Relaxed crystal structures

La2SiP2O2 (Ibam), relaxed in r2SCAN:
{"group": "Ibam", "cell": {"a": 15.954, "b": 5.83, "c": 5.855}, "sites": [["La", "8j", 0.175, 0.7502, 0], ["Si", "4a", 0, 0, 0.25], ["P", "8j", 0.0658, 0.2298, 0], ["O", "8f", 0.2523, 0, 0.25]]}

LaSiP3 (Pna21), relaxed in r2SCAN:
{"group": "Pna2_1", "cell": {"a": 5.994, "b": 25.524, "c": 5.793}, "sites": [["La", "4a", 0.0221, 0.0998, 0], ["La", "4a", 0.5195, 0.0898, 0.5008], ["Si", "4a", 0.9224, 0.2095, 0.5768], ["Si", "4a", 0.5894, 0.206, 0.0802], ["P", "4a", 0.9407, 0.2176, -0.0354], ["P", "4a", 0.5655, 0.2123, 0.4674], ["P", "4a", 0.0222, 0.1288, 0.4981], ["P", "4a", 0.5146, 0.1241, -0.0012], ["P", "4a", 0.18, -0.0019, 0.306], ["P", "4a", 0.1801, -0.0021, 0.6991]]}

LaSiP2F (Pca21), relaxed in r2SCAN:
{"group": "Pca2_1", "cell": {"a": 5.977, "b": 11.198, "c": 5.828}, "sites": [["La", "4a", -0.0002, 0.1404, 0], ["Si", "4a", 0.9113, 0.4069, 0.5861], ["P", "4a", 0.9439, 0.417, 0.9721], ["P", "4a", 0.0073, 0.2249, 0.4971], ["F", "4a", 0.2478, 0.0016, 0.2555]]}

LaSiAsP2 (Pna21), relaxed in r2SCAN:
{"group": "Pna2_1", "cell": {"a": 6.011, "b": 25.873, "c": 5.858}, "sites": [["La", "4a", 0.0156, 0.1007, 0], ["La", "4a", 0.5132, 0.0949, 0.5004], ["Si", "4a", 0.9212, 0.2095, 0.5753], ["Si", "4a", 0.589, 0.2073, 0.0771], ["P", "4a", 0.9399, 0.2175, 0.9603], ["P", "4a", 0.5669, 0.2142, 0.4617], ["P", "4a", 0.0166, 0.1295, 0.4985], ["P", "4a", 0.509, 0.1266, 0.9986], ["As", "4a", 0.2038, 0.9985, 0.2887], ["As", "4a", 0.2043, 0.9984, 0.7167]]}

LaSiAsPH (Pca21), relaxed in r2SCAN:
{"group": "Pca2_1", "cell": {"a": 6.128, "b": 10.813, "c": 5.947}, "sites": [["La", "4a", -0.0005, 0.128, 0], ["Si", "4a", 0.9083, 0.407, 0.5899], ["P", "4a", 0.9377, 0.4149, 0.9711], ["As", "4a", 0.0082, 0.2096, 0.4954], ["H", "4a", 0.2481, 0.0022, 0.2551]]}

La2Si2P5H (P21), relaxed in r2SCAN:
{"group": "P2_1", "cell": {"a": 6.012, "b": 5.828, "c": 23.519, "beta": 89.67}, "sites": [["La", "2a", 0.02, 0, 0.1081], ["La", "2a", 0.5172, 0.5003, 0.0978], ["La", "2a", 0.5016, -0.0033, 0.4391], ["La", "2a", 0.0005, 0.4971, 0.4403], ["Si", "2a", 0.918, 0.5759, 0.226], ["Si", "2a", 0.5872, 0.0791, 0.2246], ["Si", "2a", 0.4152, 0.5778, 0.3149], ["Si", "2a", 0.0877, 0.0788, 0.3177], ["P", "2a", 0.9379, 0.962, 0.2355], ["P", "2a", 0.5627, 0.4651, 0.2306], ["P", "2a", 0.0181, 0.4984, 0.1385], ["P", "2a", 0.5117, 0.9981, 0.1356], ["P", "2a", 0.1796, 0.307, 0.998], ["P", "2a", 0.1796, 0.6981, 0.9977], ["P", "2a", 0.4397, 0.9639, 0.3083], ["P", "2a", 0.0616, 0.464, 0.3098], ["P", "2a", 0.5088, 0.493, 0.4023], ["P", "2a", 0.9957, 0.9935, 0.4051], ["H", "2a", 0.2518, 0.2507, 0.5009], ["H", "2a", 0.2546, 0.7506, 0.5009]]}

LaSiAs2P (P21), relaxed in r2SCAN0:
{"group": "P2_1", "cell": {"a": 6.076, "b": 5.907, "c": 13.035, "beta": 89.48}, "sites": [["La", "2a", 0.0115, 0, 0.1987], ["La", "2a", 0.5117, 0.5001, 0.1873], ["Si", "2a", 0.9139, 0.5812, 0.4208], ["Si", "2a", 0.5884, 0.0827, 0.4225], ["P", "2a", 0.9353, 0.9634, 0.4327], ["P", "2a", 0.5651, 0.4653, 0.4288], ["As", "2a", 0.013, 0.4984, 0.256], ["As", "2a", 0.5042, 0.9978, 0.2559], ["As", "2a", 0.2002, 0.2923, 0.9972], ["As", "2a", 0.2003, 0.7149, 0.9967]]}

LaSiN2H (Pca21), relaxed in PBEsol:
{"group": "Pca2_1", "cell": {"a": 5.23, "b": 9.566, "c": 4.874}, "sites": [["La", "4a", 0.0057, 0.1717, 0], ["Si", "4a", 0.9187, 0.4182, 0.5535], ["N", "4a", 0.8876, 0.4506, 0.9128], ["N", "4a", 0.9981, 0.2483, 0.5001], ["H", "4a", 0.25, -0.0022, 0.2505]]}

La2Si2N4S (P21), relaxed in PBEsol:
{"group": "P2_1", "cell": {"a": 5.452, "b": 4.694, "c": 10.614, "beta": 88.03}, "sites": [["La", "2a", 0.0741, 0, 0.2049], ["La", "2a", 0.5701, 0.4985, 0.1913], ["Si", "2a", 0.9176, 0.5508, 0.4287], ["Si", "2a", 0.5897, 0.0506, 0.427], ["N", "2a", 0.8889, 0.9191, 0.4563], ["N", "2a", 0.617, 0.4184, 0.4562], ["N", "2a", 0.9987, 0.4914, 0.2749], ["N", "2a", 0.5151, -0.0103, 0.2754], ["S", "2a", 0.2409, 0.4114, -0.0013]]}

La2Si2ON4 (P21), relaxed in PBEsol:
{"group": "P2_1", "cell": {"a": 5.194, "b": 4.793, "c": 9.802, "beta": 89.86}, "sites": [["La", "2a", 0.0043, -0.0011, 0.1727], ["La", "2a", 0.494, 0.5, 0.1731], ["Si", "2a", 0.9195, 0.5567, 0.4197], ["Si", "2a", 0.581, 0.0567, 0.4196], ["N", "2a", 0.8907, 0.9199, 0.4494], ["N", "2a", 0.6099, 0.4196, 0.4495], ["N", "2a", 1.001, 0.4984, 0.2544], ["N", "2a", 0.5006, -0.0002, 0.2543], ["O", "2a", 0.2502, 0.2502, 0]]}

La2Si7C5N4F2 (Cmc21), relaxed in r2SCAN:
{"group": "Cmc2_1", "cell": {"a": 34.927, "b": 5.303, "c": 5.002}, "sites": [["La", "8b", 0.2005, 0.2576, 0], ["Si", "8b", 0.1323, 0.1637, 0.5608], ["Si", "8b", 0.0883, 0.6714, 0.5508], ["Si", "8b", 0.0444, 0.169, 0.5525], ["Si", "4a", 0, 0.6684, 0.5527], ["C", "8b", 0.0893, 0.6617, 0.9281], ["C", "8b", 0.044, 0.166, 0.9301], ["C", "4a", 0, 0.6656, 0.9294], ["N", "8b", 0.1262, 0.1457, 0.9207], ["N", "8b", 0.1777, 0.2556, 0.4989], ["F", "8b", 0.2504, 0.5, 0.251]]}

La2Si2As2P3H (P21), relaxed in PBEsol:
{"group": "P2_1", "cell": {"a": 6.019, "b": 5.836, "c": 23.283, "beta": 89.46}, "sites": [["La", "2a", 0.0271, -0.0004, 0.1054], ["La", "2a", 0.5242, 0.5, 0.093], ["La", "2a", 0.5005, 0.9939, 0.4419], ["La", "2a", 0.0026, 0.4943, 0.4438], ["Si", "2a", 0.9149, 0.5919, 0.2276], ["Si", "2a", 0.5971, 0.0961, 0.2261], ["Si", "2a", 0.4102, 0.5946, 0.3121], ["Si", "2a", 0.0979, 0.0969, 0.3164], ["P", "2a", 0.9498, 0.9798, 0.2332], ["P", "2a", 0.558, 0.4832, 0.2263], ["As", "2a", 0.026, 0.4978, 0.1355], ["As", "2a", 0.5194, 0.9966, 0.1324], ["P", "2a", 0.1803, 0.3057, 0.9978], ["P", "2a", 0.1807, 0.699, 0.9975], ["P", "2a", 0.4512, 0.9814, 0.3111], ["P", "2a", 0.055, 0.4826, 0.313], ["As", "2a", 0.5124, 0.4879, 0.4035], ["As", "2a", 0.9943, 0.9883, 0.4076], ["H", "2a", 0.2535, 0.2488, 0.501], ["H", "2a", 0.2564, 0.7483, 0.501]]}

La2Si2As2P3H (P21), relaxed in r2SCAN:
{"group": "P2_1", "cell": {"a": 6.101, "b": 5.902, "c": 23.722, "beta": 89.68}, "sites": [["La", "2a", 0.0187, -0.0006, 0.1068], ["La", "2a", 0.5179, 0.5, 0.0958], ["La", "2a", 0.5003, 0.9956, 0.4404], ["La", "2a", 0.0017, 0.4959, 0.4416], ["Si", "2a", 0.9138, 0.5831, 0.2285], ["Si", "2a", 0.5907, 0.0862, 0.2269], ["Si", "2a", 0.4108, 0.5849, 0.312], ["Si", "2a", 0.0916, 0.0863, 0.3149], ["P", "2a", 0.9372, 0.9669, 0.2345], ["P", "2a", 0.5635, 0.4697, 0.2295], ["As", "2a", 0.0193, 0.4977, 0.138], ["As", "2a", 0.511, 0.9977, 0.1347], ["P", "2a", 0.1769, 0.3092, 0.9981], ["P", "2a", 0.1768, 0.697, 0.9977], ["P", "2a", 0.4386, 0.9683, 0.3088], ["P", "2a", 0.0621, 0.4687, 0.3106], ["As", "2a", 0.5105, 0.4911, 0.4022], ["As", "2a", 0.9938, 0.9914, 0.405], ["H", "2a", 0.2517, 0.2506, 0.501], ["H", "2a", 0.255, 0.7506, 0.501]]}
